Relaxed surfaces of AuHf2P3O12 (R-3c)

Miller indices refer to the conventional cell with roughly a = 8.7 Å, c = 23.1 Å. A slab's termination, or an adsorbate's site, needn't be the most stable one. Unless it was free, the lattice is the bulk crystal's, which may come from another functional.

A (10-14) slab (6 Au, 12 Hf, 72 O and 18 P atoms), relaxed in r2SCAN with the first 36 atoms held:
108
Lattice="8.8266 0 0 0 12.7289 0 0 0 28.2622" pbc="T T F"
O 0.64 0.465 12.079
O 8.186 6.829 12.079
O 0.708 2.945 12.212
Hf 0 4.857 12.219
O 8.119 9.31 12.212
Hf 0 11.221 12.219
O 2.798 1.619 12.616
O 6.029 7.984 12.616
P 1.275 1.658 12.808
P 7.552 8.023 12.808
O 7.144 4.298 13.224
O 1.683 10.662 13.224
O 5.388 2.507 13.28
O 3.438 8.872 13.28
O 0.975 5.279 13.958
O 7.851 11.643 13.958
Au 4.413 0.244 14.131
P 6.277 3.426 14.131
Au 4.413 6.608 14.131
P 2.549 9.791 14.131
O 0.975 1.573 14.304
O 7.851 7.938 14.304
O 7.144 2.555 15.038
O 5.388 4.345 14.982
O 1.683 8.919 15.038
O 3.438 10.709 14.982
P 1.275 5.194 15.454
P 7.552 11.558 15.454
O 2.798 5.233 15.647
O 6.029 11.597 15.647
Hf 0 1.996 16.043
O 0.708 3.907 16.05
Hf 0 8.36 16.043
O 8.119 10.272 16.05
O 8.186 0.023 16.183
O 0.64 6.387 16.183
O 4.386 0.761 7.44
O 2.14 1.668 7.437
O 4.07 3.309 7.358
O 4.44 7.125 7.44
O 6.686 8.033 7.437
O 4.756 9.674 7.358
P 3.523 1.962 7.965
Au 0.371 2.405 7.968
Hf 4.431 5.182 8.003
P 5.304 8.327 7.965
Au 8.455 8.769 7.968
Hf 4.396 11.546 8.003
O 7.344 3.038 8.341
O 1.482 9.402 8.341
O 5.972 4.933 9.069
O 2.854 11.298 9.069
O 3.144 5.328 9.389
O 5.682 11.692 9.389
O 3.63 2.051 9.491
O 5.196 8.416 9.491
P 6.936 3.776 9.599
P 1.891 10.14 9.599
O 8.043 4.466 10.346
O 0.784 10.83 10.346
O 6.095 2.899 10.523
O 2.731 9.263 10.523
P 3.089 5.43 10.955
P 5.738 11.794 10.955
O 1.647 5.602 11.283
O 7.179 11.967 11.283
O 4.909 0.268 11.384
Hf 4.401 2.258 11.444
O 3.918 6.633 11.384
Hf 4.426 8.622 11.444
O 3.702 4.164 11.528
O 5.125 10.529 11.528
O 3.702 2.688 16.734
O 5.125 9.052 16.734
Hf 4.401 4.595 16.819
Hf 4.426 10.959 16.819
O 3.918 0.219 16.878
O 4.909 6.584 16.878
O 1.647 1.25 16.98
O 7.179 7.614 16.98
P 3.089 1.422 17.307
P 5.738 7.787 17.307
O 6.095 3.953 17.739
O 2.731 10.318 17.739
O 8.043 2.386 17.916
O 0.784 8.751 17.916
P 6.936 3.077 18.663
P 1.891 9.441 18.663
O 3.63 4.801 18.772
O 5.196 11.165 18.772
O 3.144 1.524 18.873
O 5.682 7.889 18.873
O 5.972 1.919 19.193
O 2.854 8.283 19.193
O 7.344 3.815 19.921
O 1.482 10.179 19.921
Hf 4.431 1.67 20.26
Au 0.371 4.448 20.295
P 3.523 4.89 20.297
Hf 4.396 8.035 20.26
Au 8.455 10.812 20.295
P 5.304 11.254 20.297
O 2.14 5.184 20.825
O 4.386 6.091 20.822
O 6.686 11.548 20.825
O 4.44 12.456 20.822
O 4.07 3.543 20.904
O 4.756 9.907 20.904

A (01-12) slab (4 Au, 8 Hf, 48 O and 12 P atoms), relaxed in r2SCAN with the first 26 atoms held:
72
Lattice="8.8266 0 0 0 9.1715 0 0 0 27.7109" pbc="T T F"
O 3.438 4.292 11.641
O 0.975 8.878 11.641
Hf 4.413 2.493 12.004
Hf 0 7.079 12.004
O 5.389 0.779 12.519
P 7.552 3.867 12.513
O 7.851 5.365 12.519
P 5.688 8.452 12.513
O 6.029 3.676 12.563
O 7.211 8.262 12.563
O 8.186 3.202 13.744
O 5.054 7.788 13.744
Au 0 0.677 13.855
Au 4.413 5.263 13.855
O 3.773 2.738 13.967
O 0.64 7.323 13.967
O 1.615 2.264 15.148
O 2.798 6.849 15.148
O 3.438 0.575 15.192
P 3.139 2.073 15.197
O 0.975 5.161 15.192
P 1.275 6.659 15.197
Hf 0 3.447 15.706
Hf 4.413 8.033 15.706
O 7.851 1.647 16.07
O 5.388 6.233 16.07
O 5.008 2.417 7.614
O 8.244 7.056 7.664
Au 7.892 9.042 8.04
O 7.242 1.774 8.73
O 7.878 4.773 8.706
P 5.589 1.755 8.775
P 7.563 6.295 8.798
O 6.029 6.516 8.794
O 5.251 0.22 8.901
Hf 8.746 3.086 9.446
Hf 4.471 7.641 9.465
O 1.024 1.385 9.74
O 3.37 5.925 9.716
O 2.698 8.675 9.824
O 1.614 4.141 9.882
O 5.257 2.363 10.164
O 8.092 6.79 10.163
P 1.879 0.49 10.655
P 2.524 5.093 10.68
O 8.094 3.164 11.26
O 5.114 7.727 11.291
O 2.788 1.393 11.495
O 1.677 6.018 11.557
O 7.201 4.546 16.216
O 6.09 9.093 16.154
O 0.701 7.384 16.42
O 3.681 2.775 16.451
P 6.938 0.846 17.03
P 6.293 5.449 17.056
O 0.844 3.576 17.546
O 3.678 8.322 17.548
O 6.027 1.799 17.829
O 7.112 6.437 17.887
O 7.784 0.014 17.995
O 5.437 4.555 17.971
Hf 0.058 7.47 18.246
Hf 4.332 2.854 18.265
O 0.838 5.72 18.81
P 1.175 4.185 18.936
O 1.615 8.596 18.917
P 3.15 8.817 18.913
O 3.465 1.167 19.005
O 2.828 4.165 18.981
Au 3.479 6.069 19.671
O 3.83 8.055 20.047
O 0.595 3.522 20.097
